Relaxed point defects in Ca3Ga2N4 (C2/c)

Each is one defect in a periodic cell, named by the atoms that it adds and removes. Nearby atoms may have rearranged, and its site needn't be the most stable one. Unless it was free, the lattice is the bulk crystal's, which may come from another functional.

Ca in place of one N atom (Ca25Ga16N31, charge +3), loosely relaxed in r2SCAN:
72
Lattice="0.1139 -8.321 -5.5521 0.1139 8.321 -5.5521 10.6272 0 -0.0032" pbc="T T T"
Ca 0.249 0.725 -9.582
Ga 2.416 -1.011 -8.832
N 9.166 -0.661 -8.708
Ga 7.562 3.178 -8.734
N 3.761 3.487 -8.706
Ca 9.565 -3.047 -8.544
Ca 4.274 1.142 -8.505
N 9.537 2.727 -8.494
N 4.282 -1.472 -8.394
N 1.448 -2.716 -8.296
N 6.747 1.453 -8.157
Ca 6.738 -1.11 -8.111
Ca 1.423 3.035 -7.953
N 7.173 -3.496 -7.916
N 1.868 0.649 -7.909
Ga 3.33 -3.176 -7.775
Ga 8.655 0.995 -7.799
Ca 5.436 -5.03 -6.902
Ca 0.165 -0.893 -6.923
Ca 5.468 3.359 -6.924
Ca 0.27 -6.262 -6.803
Ga 2.581 -7.474 -6.051
Ga 7.516 -3.101 -6.066
Ga 2.313 0.981 -6.053
N 3.818 4.846 -5.955
Ga 7.592 5.193 -6.035
N 9.224 -7.566 -5.945
N 3.686 -3.535 -5.912
N 9.095 0.664 -5.941
Ca 4.229 -1.127 -5.812
Ca 9.477 3.055 -5.753
Ca 4.379 7.106 -5.774
N 4.213 1.45 -5.689
N 9.517 5.642 -5.684
N 4.328 -6.898 -5.622
N 9.467 -2.726 -5.599
N 1.424 2.74 -5.469
N 6.657 -1.424 -5.418
Ca 6.684 1.137 -5.395
Ca 1.425 5.353 -5.395
N 6.745 6.925 -5.408
Ca 6.663 -7.214 -5.251
Ca 9.169 -5.096 -5.324
Ca 1.371 -2.926 -5.161
N 7.116 3.51 -5.152
N 1.852 7.665 -5.163
N 6.996 -4.791 -5.085
N 1.799 -0.639 -5.111
Ga 3.377 3.171 -5.117
Ga 3.151 -5.215 -5.021
Ga 8.563 -0.997 -5.017
Ga 8.627 7.353 -5.027
Ca 5.326 -3.333 -4.156
Ca 10.67 0.77 -4.215
Ca 5.424 4.995 -4.098
Ga 7.531 3.168 -3.288
Ga 2.259 -0.919 -3.239
Ca 1.451 3.228 -3.184
N 3.756 3.493 -3.203
N 9.006 -0.675 -3.14
Ca 4.241 1.144 -3.101
N 9.478 2.688 -2.97
Ca 9.402 -3.017 -2.924
N 4.12 -1.406 -2.848
N 6.628 1.468 -2.652
N 1.319 -2.643 -2.605
Ca 6.586 -1.138 -2.608
N 7.013 -3.461 -2.349
Ga 3.212 -3.139 -2.258
N 1.688 0.781 -2.321
Ga 8.46 0.967 -2.272
Ca 0.032 -0.965 -1.384

Ca in place of one N atom (Ca25Ga16N31, charge +5), loosely relaxed in r2SCAN:
72
Lattice="0.1139 -8.321 -5.5521 0.1139 8.321 -5.5521 10.6272 0 -0.0032" pbc="T T T"
Ca 10.679 0.779 -9.888
Ga 2.379 -1.264 -9.111
Ca 4.642 0.988 -9.116
Ga 7.66 3.112 -8.911
N 9.137 -0.696 -8.771
Ca 9.538 -3.05 -8.74
Ca 1.117 3.37 -8.747
N 3.576 3.126 -8.625
N 9.577 2.621 -8.497
N 4.112 -1.271 -8.293
N 6.737 1.435 -8.27
N 1.425 -2.677 -8.222
N 7.179 -3.449 -7.961
Ca 6.76 -1.111 -7.961
Ga 8.608 0.961 -7.871
Ga 3.337 -3.131 -7.697
Ca 2.6 1.441 -7.012
Ca 5.502 -4.861 -6.903
Ca 10.613 -0.928 -6.934
Ca 5.525 3.227 -6.937
Ga 2.292 -7.285 -6.197
Ga 7.627 -3.175 -6.091
Ga 7.572 5.126 -6.115
N 8.995 0.637 -6.001
N 3.776 4.81 -5.953
Ca 4.233 7.107 -6.049
Ca 9.492 -5.262 -5.948
Ca 9.453 3.023 -5.913
N 4.187 -6.834 -5.84
N 3.721 -3.462 -5.831
N 9.477 5.609 -5.761
N 9.507 -2.686 -5.684
Ca 4.21 -1.098 -5.667
Ca 1.26 5.153 -5.58
Ca 6.772 -7.19 -5.532
N 1.337 -5.636 -5.523
Ca 1.333 -2.953 -5.514
N 6.639 6.871 -5.523
N 6.634 -1.507 -5.41
N 4.136 1.445 -5.272
N 7.146 -4.845 -5.203
N 1.754 -0.628 -5.211
Ca 6.659 1.125 -5.185
N 1.427 2.667 -5.235
N 7.086 3.484 -5.165
N 1.774 7.712 -5.237
Ga 3.241 -5.177 -5.08
Ga 8.495 -1.019 -5.06
Ga 8.522 7.291 -5.086
Ga 3.359 3.308 -4.884
Ga 2.342 1.045 -4.505
Ca 5.434 -3.351 -4.165
Ca 10.414 0.845 -4.219
Ca 5.473 5.084 -4.173
Ga 2.248 -1.191 -3.306
Ga 7.534 3.189 -3.292
N 8.943 -0.679 -3.194
Ca 9.315 -3.005 -3.08
N 3.754 3.596 -3.059
N 4.107 -1.643 -2.918
N 9.424 2.687 -2.921
Ca 4.377 1.219 -2.733
N 1.286 -2.76 -2.649
Ca 6.617 -1.187 -2.58
N 1.825 0.656 -2.598
N 6.649 1.483 -2.59
Ca 1.225 3.113 -2.622
N 7.03 -3.566 -2.416
Ga 3.195 -3.372 -2.265
Ga 8.495 0.993 -2.275
Ca 10.594 -0.861 -1.481
N 8.968 0.637 -0.443

Ca in place of one N atom (Ca25Ga16N31, charge -1), loosely relaxed in r2SCAN:
72
Lattice="0.1139 -8.321 -5.5521 0.1139 8.321 -5.5521 10.6272 0 -0.0032" pbc="T T T"
Ca 0.383 1.108 -9.856
Ca 4.241 1.211 -8.943
Ga 2.424 -0.966 -8.841
N 9.214 -0.557 -8.781
Ga 7.683 3.246 -8.845
N 3.838 3.461 -8.637
Ca 9.582 -3.013 -8.503
N 4.307 -1.512 -8.422
N 9.615 2.808 -8.365
N 1.487 -2.675 -8.32
N 6.778 1.482 -8.268
Ca 6.752 -1.096 -8.211
N 7.165 -3.577 -7.931
Ga 3.376 -3.219 -7.855
N 1.931 0.692 -7.917
Ga 8.655 1.067 -7.836
N 7.14 4.84 -7.85
Ca 1.526 2.999 -7.695
Ca 10.74 -0.637 -7.069
Ca 5.441 3.197 -6.933
Ca 5.277 -5.141 -6.771
Ca 9.122 -5.363 -6.366
Ga 7.499 -3.133 -6.081
N 4.615 -7.319 -5.984
Ga 2.675 -7.218 -6.04
Ca 1.382 -2.821 -5.977
N 9.457 -2.611 -5.969
N 9.07 0.674 -5.957
Ga 2.4 0.912 -6.029
N 3.635 -3.547 -5.948
Ca 4.287 -1.183 -5.853
N 3.765 4.741 -5.878
Ga 7.483 5.116 -5.921
Ca 4.298 7.078 -5.802
N 4.238 1.382 -5.569
Ca 9.48 2.988 -5.569
N 9.469 5.531 -5.495
N 6.674 -1.454 -5.4
Ca 6.772 -7.31 -5.339
Ca 6.668 1.053 -5.338
N 1.401 2.619 -5.31
Ca 1.408 5.343 -5.261
N 6.749 6.813 -5.285
N 1.808 -0.718 -5.2
N 7.027 3.423 -5.157
N 7.093 -4.806 -5.144
Ga 8.625 -1.046 -5.083
N 1.966 7.708 -5.148
Ga 3.306 3.087 -4.963
Ga 8.694 7.32 -5.047
Ga 2.49 -4.996 -4.82
Ca 10.442 -3.93 -4.267
Ca 5.241 -3.472 -4.166
Ca 0.168 0.745 -4.202
Ca 5.385 4.921 -4.086
Ga 2.264 -1.098 -3.338
Ga 7.462 3.076 -3.321
N 9.12 -0.802 -3.22
N 9.405 2.574 -3.11
N 3.751 3.413 -3.119
Ca 4.231 0.994 -2.962
N 4.134 -1.592 -2.943
N 6.69 1.317 -2.789
Ca 6.523 -1.194 -2.646
Ca 1.339 2.926 -2.62
N 1.264 -2.678 -2.402
N 1.875 0.64 -2.45
Ga 8.541 0.821 -2.416
Ga 3.208 -3.218 -2.196
Ca 9.359 -2.858 -2.216
Ca 0.308 -0.608 -1.335
N 9.013 0.623 -0.501

Ca in place of one N atom (Ca25Ga16N31, charge -3, atomic moments summing to 1 μB), loosely relaxed in r2SCAN:
72
Lattice="0.1139 -8.321 -5.5521 0.1139 8.321 -5.5521 10.6272 0 -0.0032" pbc="T T T"
N 1.849 -0.568 -10.705
Ca 10.796 0.761 -9.73
Ca 4.704 1.504 -9.281
Ga 7.713 3.13 -8.965
N 4.128 -1.613 -8.911
Ca 9.481 -3.129 -8.652
N 9.108 -0.751 -8.714
Ga 2.554 -0.354 -8.604
N 6.945 1.402 -8.629
N 9.606 2.719 -8.457
Ca 1.434 3.173 -8.333
N 7.092 -3.465 -7.976
N 1.122 -3.037 -8.003
Ca 6.502 -1.052 -8.021
Ga 3.105 -3.003 -7.884
Ga 8.656 0.942 -7.848
Ca 5.333 -4.868 -7.013
Ca 10.717 -1.076 -7.022
Ga 4.535 0.746 -6.897
Ca 5.428 3.34 -6.936
Ca 1.989 1.054 -6.229
Ga 2.169 -7.295 -6.104
Ga 7.557 -3.178 -6.104
Ga 7.562 5.131 -6.091
N 4.082 -6.717 -5.966
N 3.702 -3.383 -6.012
N 9.048 0.637 -5.959
N 3.737 4.756 -5.986
N 9.064 -7.673 -5.938
Ca 9.529 -5.293 -5.863
Ca 9.558 3.08 -5.861
Ca 4.067 7.151 -5.713
Ca 6.743 -7.201 -5.61
N 9.416 -2.771 -5.613
N 9.437 5.628 -5.649
N 6.642 6.869 -5.573
Ca 1.213 -3.083 -5.464
N 1.293 -5.592 -5.402
N 7.052 -4.854 -5.258
N 6.683 -1.553 -5.261
Ca 4.012 -1.217 -5.317
Ga 3.161 -5.022 -5.199
N 1.183 2.961 -5.215
N 7.089 3.459 -5.17
N 1.536 -0.842 -5.071
Ca 6.655 1.073 -5.098
N 4.117 1.459 -5.147
Ga 8.565 -1.044 -5.021
Ca 1.383 5.408 -4.96
Ga 8.495 7.311 -5.005
Ga 3.145 3.166 -4.938
Ca 5.447 -3.368 -4.198
Ca 5.317 4.972 -4.193
Ca 10.619 0.793 -4.146
N 3.713 -4.721 -3.328
Ga 2.05 -1.041 -3.265
Ga 7.47 3.149 -3.276
N 8.978 -0.704 -3.141
N 3.596 3.581 -3.124
Ca 9.453 -3.055 -3.023
N 4.029 -1.442 -2.856
Ca 4.017 1.141 -2.851
N 9.335 2.655 -2.855
Ca 1.211 3.012 -2.654
N 1.247 -2.764 -2.604
Ca 6.542 -1.19 -2.563
N 6.59 1.426 -2.597
N 7.049 -3.555 -2.421
N 1.584 0.639 -2.392
Ga 3.173 -3.156 -2.257
Ga 8.506 0.953 -2.258
Ca 10.616 -0.924 -1.326

Ca in place of one N atom (Ca25Ga16N31, charge +2, atomic moments summing to 0.4 μB), relaxed in r2SCAN:
72
Lattice="0.1139 -8.321 -5.5521 0.1139 8.321 -5.5521 10.6272 0 -0.0032" pbc="T T T"
Ca 0.266 0.734 -9.6
Ga 2.412 -1.02 -8.838
N 9.17 -0.651 -8.702
Ga 7.554 3.188 -8.74
N 3.751 3.467 -8.712
Ca 9.579 -3.049 -8.497
Ca 4.275 1.128 -8.543
N 9.519 2.734 -8.473
N 4.282 -1.476 -8.379
N 1.455 -2.709 -8.292
N 6.739 1.457 -8.156
Ca 6.733 -1.101 -8.101
Ca 1.403 3.043 -7.972
N 7.173 -3.492 -7.918
N 1.867 0.653 -7.919
Ga 3.337 -3.182 -7.768
Ga 8.651 1.009 -7.792
Ca 5.447 -5.044 -6.896
Ca 0.156 -0.867 -6.918
Ca 5.463 3.353 -6.93
Ca 0.309 -6.277 -6.761
Ga 7.495 -3.092 -6.058
Ga 2.314 0.986 -6.061
Ga 2.577 -7.434 -6.014
N 3.818 4.839 -5.962
Ga 7.596 5.194 -6.037
N 9.217 -7.565 -5.938
N 3.678 -3.558 -5.91
N 9.086 0.684 -5.93
Ca 4.213 -1.127 -5.801
Ca 4.36 7.136 -5.803
N 4.403 -6.971 -5.683
N 4.213 1.447 -5.683
Ca 9.488 3.064 -5.747
N 9.524 5.644 -5.686
N 9.426 -2.671 -5.612
N 1.425 2.737 -5.455
N 6.636 -1.408 -5.414
Ca 6.666 1.143 -5.37
Ca 1.423 5.342 -5.395
N 6.753 6.915 -5.402
Ca 9.178 -5.066 -5.328
Ca 6.691 -7.216 -5.249
Ca 1.33 -2.954 -5.212
N 7.116 3.514 -5.156
N 1.884 7.629 -5.17
N 6.977 -4.777 -5.082
N 1.796 -0.643 -5.134
Ga 3.381 3.166 -5.11
Ga 3.137 -5.246 -5.034
Ga 8.55 -0.977 -5.015
Ga 8.64 7.346 -5.021
Ca 5.305 -3.341 -4.154
Ca 10.685 0.771 -4.202
Ca 5.426 5.005 -4.11
Ga 2.251 -0.94 -3.262
Ga 7.541 3.173 -3.293
Ca 1.45 3.231 -3.151
N 3.763 3.494 -3.202
N 9.008 -0.673 -3.135
Ca 4.214 1.132 -3.041
N 9.49 2.688 -2.964
Ca 9.41 -3.011 -2.926
N 4.117 -1.434 -2.877
N 6.641 1.474 -2.669
N 1.311 -2.655 -2.604
Ca 6.58 -1.126 -2.599
N 7.007 -3.451 -2.35
Ga 3.2 -3.154 -2.265
N 1.724 0.752 -2.341
Ga 8.471 0.973 -2.271
Ca 0.059 -0.944 -1.386

Ca in place of one N atom (Ca25Ga16N31, charge +4, atomic moments summing to 0.5 μB), loosely relaxed in r2SCAN:
72
Lattice="0.1139 -8.321 -5.5521 0.1139 8.321 -5.5521 10.6272 0 -0.0032" pbc="T T T"
Ca 10.715 0.753 -9.867
Ca 4.595 0.986 -9.086
Ga 2.32 -1.069 -8.986
Ga 7.65 3.123 -8.919
N 9.119 -0.695 -8.763
Ca 1.114 3.365 -8.795
Ca 9.548 -3.041 -8.686
N 3.591 3.167 -8.651
N 9.562 2.64 -8.513
N 4.178 -1.344 -8.38
N 6.727 1.437 -8.287
N 1.429 -2.675 -8.233
N 7.184 -3.458 -7.966
Ca 6.75 -1.116 -7.977
Ga 8.603 0.973 -7.876
Ga 3.341 -3.115 -7.764
Ca 10.656 -0.865 -6.951
Ca 2.549 1.574 -7.018
Ca 5.498 -4.867 -6.915
Ca 5.527 3.23 -6.945
Ga 2.28 -7.314 -6.195
Ga 7.624 -3.177 -6.094
Ga 7.579 5.122 -6.114
N 9.002 0.655 -6.002
Ca 4.201 7.088 -5.98
Ca 9.487 -5.285 -5.941
N 3.723 -3.456 -5.869
Ca 9.488 3.04 -5.915
N 3.785 4.775 -5.95
N 4.182 -6.844 -5.829
N 9.506 -2.688 -5.697
Ca 4.196 -1.085 -5.733
N 9.482 5.602 -5.735
Ca 1.335 -2.955 -5.58
Ca 6.762 -7.2 -5.513
N 1.338 -5.638 -5.544
Ca 1.297 5.209 -5.453
N 6.646 6.858 -5.524
N 6.636 -1.501 -5.424
N 4.142 1.424 -5.282
N 1.792 7.664 -5.281
N 7.133 -4.844 -5.21
N 1.753 -0.652 -5.197
Ca 6.663 1.12 -5.179
N 1.421 2.666 -5.188
N 7.095 3.473 -5.172
Ga 3.244 -5.172 -5.105
Ga 8.507 -1.017 -5.077
Ga 8.526 7.286 -5.077
Ga 3.374 3.281 -4.87
Ga 2.351 1.021 -4.517
Ca 5.408 -3.337 -4.174
Ca 10.414 0.845 -4.204
Ca 5.475 5.078 -4.17
Ga 2.246 -1.206 -3.306
Ga 7.545 3.184 -3.297
N 8.937 -0.686 -3.199
Ca 9.324 -3.005 -3.089
N 3.76 3.567 -3.056
N 4.106 -1.64 -2.888
N 9.425 2.675 -2.906
N 1.277 -2.767 -2.653
Ca 4.366 1.178 -2.717
Ca 6.604 -1.197 -2.562
N 1.825 0.649 -2.606
N 6.643 1.477 -2.596
Ca 1.241 3.105 -2.612
N 7.027 -3.56 -2.42
Ga 8.487 0.977 -2.265
Ga 3.178 -3.368 -2.249
Ca 10.602 -0.888 -1.475
N 8.967 0.628 -0.437

Ca in place of one N atom (Ca25Ga16N31, charge -2, atomic moments summing to 0.5 μB), loosely relaxed in r2SCAN:
72
Lattice="0.1139 -8.321 -5.5521 0.1139 8.321 -5.5521 10.6272 0 -0.0032" pbc="T T T"
N 1.861 -0.536 -10.666
Ca 10.758 0.791 -9.736
Ca 4.787 1.556 -9.331
N 4.085 -1.648 -8.939
Ga 7.724 3.137 -8.933
Ca 9.481 -3.12 -8.654
N 9.087 -0.734 -8.707
Ga 2.569 -0.379 -8.671
N 6.913 1.445 -8.48
N 9.617 2.711 -8.444
Ca 1.434 3.175 -8.325
Ca 6.513 -1.074 -8.05
N 7.094 -3.471 -7.972
N 1.153 -2.975 -8.017
Ga 3.124 -3.031 -7.883
Ga 8.66 0.95 -7.814
Ca 5.336 -4.87 -7.011
Ca 10.686 -1.071 -7.002
Ga 4.416 0.618 -6.999
Ca 5.41 3.27 -6.924
Ca 1.969 1.064 -6.207
Ga 2.175 -7.283 -6.109
Ga 7.551 -3.181 -6.099
Ga 7.551 5.127 -6.085
N 4.081 -6.712 -5.982
N 3.7 -3.388 -6.01
N 3.751 4.753 -5.999
N 9.059 -7.668 -5.937
Ca 9.521 -5.278 -5.864
N 9.065 0.63 -5.938
Ca 9.546 3.084 -5.828
Ca 4.086 7.144 -5.74
Ca 6.758 -7.207 -5.641
N 9.411 -2.768 -5.615
N 9.432 5.634 -5.642
Ca 1.216 -3.073 -5.458
N 6.634 6.878 -5.548
N 1.292 -5.596 -5.367
N 6.676 -1.542 -5.274
Ca 4.029 -1.248 -5.27
N 4.149 1.504 -5.259
Ga 3.159 -5.019 -5.199
N 7.051 -4.87 -5.234
Ca 6.632 1.064 -5.165
N 1.183 2.972 -5.212
N 7.082 3.454 -5.173
N 1.555 -0.839 -5.064
Ga 8.56 -1.045 -5.003
Ga 3.143 3.184 -4.959
Ca 1.39 5.414 -4.982
Ga 8.491 7.308 -5.003
Ca 5.466 -3.378 -4.179
Ca 5.316 4.959 -4.201
Ca 10.62 0.786 -4.129
N 3.723 -4.731 -3.327
Ga 7.47 3.143 -3.285
Ga 2.048 -1.041 -3.248
N 8.986 -0.712 -3.126
N 3.599 3.564 -3.134
Ca 9.459 -3.054 -3.006
Ca 4.02 1.156 -2.892
N 9.341 2.663 -2.855
N 4.031 -1.437 -2.845
Ca 1.207 3.029 -2.671
N 1.255 -2.768 -2.587
Ca 6.55 -1.184 -2.555
N 6.593 1.418 -2.613
N 7.045 -3.55 -2.409
N 1.582 0.644 -2.382
Ga 3.188 -3.161 -2.261
Ga 8.513 0.955 -2.266
Ca 10.615 -0.915 -1.31

Ca in place of one N atom (Ca25Ga16N31, charge -4, atomic moments summing to 0.4 μB), loosely relaxed in r2SCAN:
72
Lattice="0.1139 -8.321 -5.5521 0.1139 8.321 -5.5521 10.6272 0 -0.0032" pbc="T T T"
N 1.85 -0.584 -10.695
Ca 0.219 0.765 -9.7
Ca 4.692 1.492 -9.166
Ga 7.735 3.14 -9.001
N 4.174 -1.607 -8.894
Ca 9.498 -3.139 -8.708
N 9.113 -0.76 -8.713
N 6.966 1.398 -8.662
N 9.619 2.714 -8.456
Ga 2.628 -0.364 -8.432
Ca 1.566 3.14 -8.16
N 7.098 -3.463 -8.013
N 1.129 -3.071 -8.026
Ca 6.425 -1.001 -7.95
Ga 3.118 -3.025 -7.911
Ga 8.671 0.941 -7.864
Ca 5.335 -4.882 -7.049
Ca 10.696 -1.134 -7.019
Ca 5.486 3.564 -7.028
Ga 4.364 1.098 -6.749
Ga 7.568 -3.188 -6.154
Ga 2.164 -7.307 -6.084
Ca 1.817 0.956 -6.143
Ga 7.613 5.165 -6.129
N 3.71 -3.402 -6.049
N 9.049 0.64 -5.963
N 3.756 4.791 -5.985
N 9.067 -7.662 -5.928
N 4.109 -6.743 -5.895
Ca 9.56 -5.304 -5.877
Ca 9.567 3.074 -5.892
Ca 4.066 7.183 -5.668
Ca 6.715 -7.186 -5.589
N 9.401 -2.781 -5.616
N 9.45 5.639 -5.641
N 6.655 6.881 -5.622
Ca 1.24 -3.146 -5.482
N 1.32 -5.616 -5.39
N 6.662 -1.512 -5.392
Ca 3.988 -1.151 -5.41
N 7.054 -4.844 -5.29
Ga 3.192 -5.041 -5.188
Ca 6.613 1.108 -5.153
N 1.178 2.972 -5.246
N 7.097 3.483 -5.207
Ga 8.541 -1.043 -5.04
N 1.371 -0.943 -5.014
Ga 3.196 3.047 -5.019
Ca 1.459 5.377 -5
Ga 8.49 7.334 -4.996
N 3.844 1.144 -4.905
Ca 5.439 -3.315 -4.275
Ca 5.333 4.982 -4.211
Ca 10.558 0.761 -4.1
N 3.752 -4.656 -3.367
Ga 2.051 -1.042 -3.272
Ga 7.477 3.151 -3.306
N 3.625 3.57 -3.185
Ca 9.519 -3.06 -3.067
N 8.934 -0.711 -3.142
N 4.044 -1.44 -2.885
N 9.332 2.642 -2.862
Ca 4.019 1.082 -2.752
Ca 1.251 2.99 -2.733
Ca 6.532 -1.172 -2.578
N 6.584 1.443 -2.611
N 7.129 -3.499 -2.493
N 1.265 -2.77 -2.527
N 1.574 0.628 -2.372
Ga 3.193 -3.115 -2.259
Ga 8.481 0.951 -2.24
Ca 10.621 -0.941 -1.303

Ca in place of one Ga atom (Ca25Ga15N32, charge -1), relaxed in r2SCAN:
72
Lattice="0.1139 -8.321 -5.5521 0.1139 8.321 -5.5521 10.6272 0 -0.0032" pbc="T T T"
Ca 10.795 0.786 -9.78
Ga 2.326 -1 -8.941
Ga 7.642 3.15 -8.857
N 9.109 -0.689 -8.714
Ca 4.248 1.088 -8.688
N 3.817 3.452 -8.708
Ca 9.576 -3.04 -8.616
N 9.547 2.702 -8.465
N 4.237 -1.435 -8.429
Ca 1.375 3.023 -8.328
N 1.418 -2.686 -8.216
N 1.816 0.675 -8.189
N 6.744 1.438 -8.234
Ca 6.703 -1.097 -8.028
N 7.158 -3.468 -7.942
Ga 3.315 -3.127 -7.774
Ga 8.655 0.995 -7.806
Ca 0.187 -0.876 -6.977
Ca 5.458 -4.985 -6.937
Ca 5.446 3.249 -6.891
Ga 2.265 -7.32 -6.104
Ga 7.593 -3.174 -6.069
Ca 2.231 1.1 -6.065
Ga 7.589 5.148 -6.091
N 9.043 -7.657 -5.946
N 3.766 -3.471 -5.903
N 9.135 0.671 -5.945
N 3.8 4.846 -5.921
Ca 4.189 7.192 -5.872
Ca 9.511 -5.291 -5.829
Ca 9.57 3.066 -5.759
N 4.177 -6.858 -5.686
N 9.485 -2.727 -5.663
Ca 4.169 -1.119 -5.721
N 9.476 5.648 -5.685
N 4.36 1.566 -5.473
N 6.656 6.87 -5.479
N 1.358 -5.617 -5.427
N 6.688 -1.454 -5.432
Ca 1.334 5.29 -5.406
Ca 6.654 -7.204 -5.339
Ca 1.317 -3.079 -5.337
N 1.81 7.607 -5.281
N 7.093 -4.844 -5.175
Ca 6.695 1.137 -5.232
N 7.146 3.502 -5.16
Ga 3.271 -5.153 -5.051
Ga 8.601 -1.004 -5.052
N 1.714 -0.843 -5.107
N 1.284 2.957 -5.144
Ga 8.539 7.321 -5.036
Ga 3.28 3.239 -4.935
Ca 5.41 5.044 -4.155
Ca 5.392 -3.337 -4.141
Ca 10.692 0.791 -4.117
Ga 2.208 -1.057 -3.288
Ga 7.532 3.185 -3.283
N 8.99 -0.681 -3.165
N 3.737 3.542 -3.088
Ca 9.445 -3.055 -3.015
Ca 4.146 1.148 -3.023
N 4.122 -1.492 -2.876
N 9.411 2.694 -2.855
Ca 1.284 3.083 -2.666
N 1.288 -2.778 -2.597
N 6.611 1.461 -2.642
Ca 6.596 -1.137 -2.547
N 7.044 -3.5 -2.404
N 1.73 0.667 -2.418
Ga 8.494 0.991 -2.252
Ga 3.198 -3.222 -2.23
Ca 10.636 -0.854 -1.402

Ga in place of one N atom (Ca24Ga17N31, charge +2), loosely relaxed in r2SCAN:
72
Lattice="0.1139 -8.321 -5.5521 0.1139 8.321 -5.5521 10.6272 0 -0.0032" pbc="T T T"
Ca 10.762 0.778 -9.671
Ga 7.662 3.191 -8.85
Ga 2.368 -1.025 -8.839
N 9.128 -0.654 -8.721
N 3.821 3.432 -8.651
Ca 9.575 -3.027 -8.59
Ca 4.267 1.056 -8.364
N 9.575 2.707 -8.437
N 1.41 -2.709 -8.303
N 4.244 -1.504 -8.325
N 6.742 1.473 -8.194
Ca 6.733 -1.132 -8.099
N 7.181 -3.51 -7.92
N 1.828 0.65 -7.929
Ca 1.393 3.017 -7.926
Ga 3.258 -3.234 -7.795
Ga 8.62 1.01 -7.791
Ca 5.497 -5.057 -6.981
Ca 10.734 -0.85 -6.957
Ca 5.515 3.342 -6.945
Ga 2.512 -7.484 -6.056
Ca 9.144 -5.19 -6.052
Ga 2.273 0.982 -6.052
Ga 7.605 5.176 -6.075
N 9.093 -7.6 -5.957
Ga 7.504 -3.078 -6.047
N 3.798 4.814 -5.956
N 3.559 -3.647 -5.896
N 9.058 0.677 -5.934
Ga 1.213 -5.476 -5.758
Ca 4.177 -1.152 -5.782
Ca 9.467 3.04 -5.751
Ca 4.329 7.117 -5.793
N 4.372 -6.988 -5.672
N 9.424 -2.652 -5.658
N 4.186 1.421 -5.702
N 9.51 5.64 -5.673
N 6.608 -1.414 -5.427
N 1.384 2.711 -5.438
Ca 1.372 5.329 -5.385
N 6.703 6.876 -5.418
Ca 6.65 1.128 -5.34
Ca 6.678 -7.222 -5.191
Ca 1.258 -2.837 -5.177
N 7.087 3.514 -5.189
N 1.866 7.609 -5.17
N 6.993 -4.788 -5.143
N 1.784 -0.625 -5.104
Ga 3.328 3.157 -5.081
Ga 8.543 -0.978 -5.021
Ga 8.588 7.332 -5.049
Ga 3.535 -5.334 -4.929
Ca 10.667 0.785 -4.175
Ca 5.399 -3.275 -4.124
Ca 5.399 4.991 -4.123
Ga 7.532 3.166 -3.353
Ga 2.252 -0.963 -3.224
N 9.014 -0.68 -3.155
N 3.712 3.463 -3.188
Ca 4.185 1.127 -3.059
Ca 9.446 -3.04 -2.999
N 9.427 2.685 -3.026
Ca 1.258 3.091 -3.01
N 4.127 -1.457 -2.873
N 6.629 1.468 -2.706
N 1.322 -2.68 -2.628
Ca 6.621 -1.098 -2.528
N 7.054 -3.463 -2.398
N 1.759 0.757 -2.359
Ga 3.212 -3.177 -2.258
Ga 8.512 0.988 -2.303
Ca 10.654 -0.787 -1.376

Ga in place of one N atom (Ca24Ga17N31, charge +4), relaxed in r2SCAN:
72
Lattice="0.1139 -8.321 -5.5521 0.1139 8.321 -5.5521 10.6272 0 -0.0032" pbc="T T T"
Ca 10.754 0.796 -9.801
Ga 2.392 -1.242 -9.012
Ga 7.654 3.141 -8.821
Ca 9.504 -3.059 -8.657
N 9.115 -0.717 -8.731
Ca 4.374 1.097 -8.672
N 3.859 3.466 -8.741
Ca 1.504 3.307 -8.544
N 4.194 -1.422 -8.389
N 9.71 2.594 -8.279
N 1.438 -2.749 -8.238
N 6.74 1.452 -8.208
Ca 6.697 -1.177 -8.107
N 7.138 -3.488 -7.921
Ga 3.343 -3.222 -7.775
Ga 8.552 0.895 -7.849
Ca 10.752 -1.13 -6.965
Ca 5.495 -4.998 -6.929
Ga 0.247 1.622 -6.931
Ca 5.451 3.305 -6.937
Ga 2.302 -7.313 -6.077
Ga 7.633 -3.152 -6.065
Ga 7.529 5.179 -6.093
N 9.074 -7.643 -5.955
N 9.29 0.717 -6.021
Ga 2.369 0.928 -5.967
Ca 9.529 -5.254 -5.909
N 3.814 -3.495 -5.937
N 3.722 4.836 -5.938
Ca 4.249 7.212 -5.888
Ca 4.271 -1.161 -5.781
N 4.207 -6.884 -5.684
N 9.535 -2.708 -5.655
N 4.165 1.472 -5.697
N 9.455 5.618 -5.686
N 6.76 -1.393 -5.483
N 1.244 2.656 -5.454
Ca 9.322 3.194 -5.466
Ca 1.291 5.22 -5.528
N 6.648 6.873 -5.458
Ca 6.698 -7.199 -5.381
N 1.403 -5.617 -5.397
Ca 1.429 -3.036 -5.335
Ca 6.631 1.115 -5.273
N 1.812 -0.709 -5.198
Ga 3.353 -5.171 -5.083
N 7.195 -4.842 -5.143
N 7.026 3.503 -5.134
Ga 8.548 7.315 -5.065
N 1.756 7.69 -5.133
Ga 8.642 -0.994 -5.031
Ga 3.263 3.187 -5.046
Ca 5.451 -3.328 -4.161
Ca 5.376 5.009 -4.176
Ca 0.109 0.786 -4.091
Ga 2.268 -1.001 -3.295
N 9.026 -0.658 -3.177
Ga 7.461 3.158 -3.249
N 3.673 3.466 -3.177
Ca 9.435 -3.029 -2.985
Ca 4.155 1.13 -2.961
N 4.161 -1.465 -2.911
N 9.404 2.709 -2.943
N 1.349 -2.684 -2.669
N 6.606 1.442 -2.651
Ca 6.619 -1.116 -2.566
Ca 1.275 3.043 -2.552
N 7.074 -3.518 -2.401
N 1.749 0.659 -2.382
Ga 3.279 -3.158 -2.265
Ga 8.507 0.997 -2.275
Ca 10.641 -0.823 -1.407
